Relaxed structures from a DFT study of NbCl5 adsorbed on a free monolayer of MoS2

They can include metastable forms and reference structures, such as a clean host or a free molecule. Learned potentials proposed many of the starting structures, and made any amorphous part.

A slab (Cl5Mo16NbS32), relaxed in r2SCAN+rVV10 with the first atom held:
54
Lattice="12.6927 0 0 -6.3464 10.9922 0 0 0 24" pbc="T T F"
S 1.587 0.916 5
S 4.753 0.92 4.993
S 7.928 0.915 4.989
S 11.106 0.915 4.989
S 0.001 3.66 4.983
S 3.174 3.656 4.994
S 6.342 3.661 4.99
S 9.515 3.661 4.982
S -1.586 6.412 4.978
S 1.589 6.412 4.985
S 4.757 6.408 4.989
S 7.929 6.409 4.982
S -3.176 9.162 4.982
S 0.002 9.162 4.985
S 3.175 9.161 4.99
S 6.345 9.16 4.989
Mo -0.005 1.833 6.547
Mo 6.344 1.831 6.547
Mo 9.517 1.832 6.541
Mo -1.589 4.58 6.533
Mo 1.586 4.58 6.539
Mo 4.758 4.577 6.548
Mo 7.931 4.578 6.541
Mo -3.174 7.325 6.533
Mo -0.001 7.327 6.537
Mo 3.173 7.328 6.544
Mo 6.345 7.325 6.541
Mo -4.761 10.07 6.546
Mo -1.586 10.075 6.539
Mo 1.587 10.075 6.544
Mo 4.76 10.076 6.547
Mo 3.171 1.83 6.559
S 1.574 0.908 8.111
S 4.761 0.909 8.106
S 7.933 0.915 8.1
S 11.099 0.919 8.099
S -0.004 3.674 8.087
S 3.168 3.668 8.106
S 6.347 3.664 8.102
S 9.52 3.665 8.095
S -1.589 6.41 8.09
S 1.583 6.412 8.096
S 4.76 6.412 8.1
S 7.935 6.411 8.095
S -3.166 9.151 8.087
S -0.002 9.157 8.096
S 3.173 9.16 8.102
S 6.347 9.152 8.099
Cl -0.06 2.544 11.317
Cl -4.165 9.665 11.319
Cl 3.029 1.748 11.403
Cl 5.465 10.476 11.368
Nb 1.071 0.615 11.887
Cl 1.053 0.605 14.123

A slab (Cl5Mo16NbS32), relaxed in r2SCAN+rVV10 with the first atom held:
54
Lattice="12.6927 0 0 -6.3464 10.9922 0 0 0 24" pbc="T T F"
S 1.587 0.916 5
S 4.757 0.917 4.986
S 7.932 0.915 4.982
S 11.108 0.916 4.985
S 0 3.665 4.99
S 3.173 3.665 4.991
S 6.346 3.668 4.986
S 9.518 3.669 4.986
S -1.589 6.416 4.991
S 1.586 6.411 4.992
S 4.761 6.416 4.992
S 7.932 6.417 4.993
S -3.18 9.163 4.995
S -0.001 9.158 4.988
S 3.173 9.158 4.988
S 6.352 9.163 4.996
Mo -0.004 1.836 6.547
Mo 3.176 1.836 6.548
Mo 6.348 1.833 6.537
Mo 9.518 1.833 6.537
Mo -1.589 4.582 6.543
Mo 1.586 4.58 6.548
Mo 4.761 4.582 6.544
Mo 7.933 4.582 6.544
Mo -3.174 7.33 6.55
Mo 0 7.328 6.546
Mo 3.173 7.328 6.547
Mo 6.347 7.331 6.55
Mo -1.587 10.076 6.542
Mo 1.586 10.077 6.541
Mo 4.759 10.076 6.542
Mo -4.76 10.079 6.559
S 1.586 0.931 8.111
S 4.769 0.914 8.091
S 7.933 0.918 8.094
S 11.097 0.914 8.09
S -0.007 3.667 8.1
S 3.178 3.668 8.101
S 6.347 3.663 8.098
S 9.518 3.663 8.098
S -1.587 6.412 8.102
S 1.586 6.412 8.104
S 4.759 6.412 8.103
S 7.933 6.412 8.104
S -3.168 9.162 8.107
S 0.001 9.162 8.099
S 3.172 9.162 8.099
S 6.341 9.162 8.108
Cl -0.642 1.605 11.322
Cl 3.821 1.674 11.309
Cl 1.556 3.887 11.361
Cl -4.721 10.358 11.449
Nb 1.591 1.635 11.901
Cl 1.597 1.678 14.137

A slab (Cl5Mo16NbS32), relaxed in r2SCAN+rVV10 with the first atom held:
54
Lattice="12.6927 0 0 -6.3464 10.9922 0 0 0 24" pbc="T T F"
S 1.587 0.916 5
S 4.758 0.912 5.01
S 7.927 0.919 5.003
S 11.101 0.919 4.996
S 0 3.667 4.995
S 3.175 3.664 5.002
S 6.343 3.663 5.005
S 9.515 3.665 4.999
S -1.59 6.415 4.997
S 1.588 6.414 4.998
S 4.761 6.413 5.004
S 7.931 6.413 5.003
S -3.174 9.161 5.012
S -0.006 9.166 5.003
S 3.17 9.161 4.999
S 6.346 9.162 5.001
Mo -0.003 1.835 6.55
Mo 3.172 1.833 6.559
Mo 6.343 1.832 6.563
Mo 9.517 1.834 6.555
Mo -1.588 4.581 6.551
Mo 1.585 4.581 6.554
Mo 4.759 4.582 6.56
Mo 7.931 4.58 6.557
Mo -3.175 7.325 6.56
Mo 0.001 7.33 6.551
Mo 3.173 7.33 6.556
Mo 6.345 7.331 6.559
Mo -4.765 10.079 6.561
Mo -1.589 10.075 6.57
Mo 1.585 10.078 6.556
Mo 4.756 10.079 6.552
S 1.579 0.925 8.106
S 4.755 0.918 8.122
S 7.933 0.917 8.114
S 11.105 0.919 8.109
S -0.003 3.665 8.107
S 3.17 3.666 8.113
S 6.345 3.666 8.116
S 9.52 3.666 8.111
S -1.579 6.41 8.103
S 1.585 6.413 8.109
S 4.758 6.416 8.116
S 7.93 6.409 8.113
S -3.184 9.153 8.123
S 0.005 9.156 8.113
S 3.172 9.163 8.111
S 6.338 9.168 8.11
Cl -2.821 6.569 11.335
Cl 6.997 7.896 11.362
Cl -1.468 9.453 11.417
Cl -4.363 10.78 11.387
Nb -3.586 8.67 11.914
Cl -3.602 8.631 14.15

A slab (Cl5Mo16NbS32), relaxed in r2SCAN+rVV10 with the first atom held:
54
Lattice="12.6927 0 0 -6.3464 10.9922 0 0 0 24" pbc="T T F"
S 1.587 0.916 5
S 4.756 0.916 4.994
S 7.933 0.913 4.991
S 11.109 0.914 4.993
S 0.001 3.656 4.984
S 3.175 3.655 4.987
S 6.346 3.656 4.986
S 9.519 3.656 4.984
S -1.584 6.409 4.978
S 1.588 6.412 4.981
S 4.759 6.408 4.981
S 7.933 6.405 4.978
S -3.174 9.161 4.984
S 0.001 9.161 4.986
S 3.175 9.161 4.989
S 6.348 9.161 4.986
Mo 6.346 1.829 6.547
Mo 9.521 1.829 6.545
Mo -1.587 4.578 6.535
Mo 1.588 4.58 6.534
Mo 4.761 4.577 6.538
Mo 7.934 4.575 6.538
Mo -3.173 7.322 6.531
Mo 0.001 7.326 6.537
Mo 3.175 7.326 6.539
Mo 6.348 7.322 6.534
Mo -4.759 10.07 6.547
Mo -1.586 10.073 6.542
Mo 1.588 10.073 6.545
Mo 4.762 10.073 6.546
Mo -0.001 1.831 6.552
Mo 3.174 1.831 6.555
S 1.584 0.911 8.114
S 4.762 0.91 8.106
S 7.934 0.913 8.101
S 11.104 0.913 8.105
S 0.001 3.674 8.089
S 3.173 3.673 8.094
S 6.347 3.664 8.098
S 9.521 3.664 8.096
S -1.587 6.409 8.09
S 1.587 6.41 8.092
S 4.762 6.41 8.093
S 7.935 6.409 8.09
S -3.17 9.146 8.089
S 6.348 9.146 8.093
S 0 9.155 8.098
S 3.175 9.155 8.1
Cl 3.148 2.293 11.329
Cl -0.032 2.539 11.362
Cl -3.431 10.118 11.412
Cl 6.088 10.365 11.359
Nb 1.443 0.841 11.895
Cl 1.436 0.87 14.131
